Relaxed structures from a DFT study of the aqueous oxidation of the Si-Si bond of Si(OH)3-SiH3 (a cluster model of silicon) by H2O2 with H3O⁺; 3 further explicit waters, its parts already together, multistep oxidation

They can include metastable forms and fragments. Learned potentials proposed many of the starting structures.

The reactants' complex (17 H, 9 O and 2 Si atoms, charge +1, singlet), relaxed in B3LYP-D4 in a continuum of water:
28
pbc="F F F"
O -1.649 -0.224 1.26
Si -1.857 0.749 -0.076
O -0.611 0.314 -1.067
O -1.62 2.333 0.282
Si -3.985 0.501 -1.018
O 1.206 2.269 0.681
O 1.626 1.787 -0.608
O 0.956 -0.064 2.131
O 0.272 -2.256 -1.176
O 2.167 -1.717 0.574
O 3.707 0.002 -0.468
H -2.328 -0.227 1.953
H -0.351 -0.639 -1.147
H -0.697 2.572 0.518
H -5.031 0.852 -0.024
H -4.173 -0.911 -1.44
H -4.121 1.386 -2.203
H 1.281 1.472 1.27
H 0.847 1.241 -0.905
H 1.102 -0.119 3.088
H 1.688 -1.122 1.255
H -0.015 -0.179 1.983
H 0.573 -2.558 -2.049
H -0.363 -2.928 -0.874
H 2.842 -1.085 0.1
H 1.472 -1.982 -0.108
H 3.042 0.728 -0.566
H 4.018 -0.193 -1.366

The products' complex (17 H, 9 O and 2 Si atoms, charge +1, singlet), relaxed in B3LYP-D4 in a continuum of water:
28
pbc="F F F"
O 0.466 0.126 -1.498
Si -0.575 -1.072 -1.096
O -0.877 -2.098 -2.332
O -1.97 -0.476 -0.519
Si 1.388 -3.132 0.129
O 0.178 -1.993 0.028
O 0.182 1.299 2.083
O 2.172 0.847 0.546
O -0.629 -1.075 2.627
O -1.663 2.07 0.427
O -0.457 2.63 -1.955
H 0.122 1.02 -1.755
H -1.316 -1.767 -3.13
H -1.969 0.424 -0.109
H 0.887 -4.431 -0.373
H 1.755 -3.238 1.557
H 2.551 -2.691 -0.676
H -1.027 2.782 -2.726
H -0.131 0.361 2.363
H 1.02 1.164 1.494
H 1.69 0.591 -0.277
H 2.695 1.63 0.314
H -0.415 -1.534 1.789
H -0.106 -1.527 3.309
H -2.376 2.658 0.721
H -0.543 1.67 1.475
H -1.289 2.457 -0.403
H 0.238 3.306 -2.012

An intermediate (17 H, 9 O and 2 Si atoms, charge +1, singlet), relaxed in B3LYP-D4 in a continuum of water:
28
pbc="F F F"
O -1.427 0.878 -0.833
Si -0.12 0.278 0.011
O 0.928 1.608 -1.065
O 0.334 1.169 1.365
Si 1.261 -1.406 -0.871
O -0.993 -0.931 0.956
O -2.178 -0.406 1.625
O 0.727 1.641 -3.633
O 0.187 -2.179 3.056
O 0.731 0.159 3.683
O -1.732 0.512 -3.587
H -2.282 0.588 -0.474
H 1.871 1.702 -0.851
H 0.729 2.045 1.231
H 1.028 -2.744 -0.27
H 1.016 -1.496 -2.335
H 2.687 -1.036 -0.666
H -0.28 -1.933 2.218
H -1.695 0.57 -2.605
H -1.757 -0.437 -3.783
H 1.393 1.064 -4.038
H 0.857 1.618 -2.088
H 0.493 -0.871 3.519
H -0.474 -2.617 3.616
H 0.101 0.525 4.33
H 0.566 0.625 2.781
H -0.144 1.185 -3.777
H -1.826 -0.11 2.486
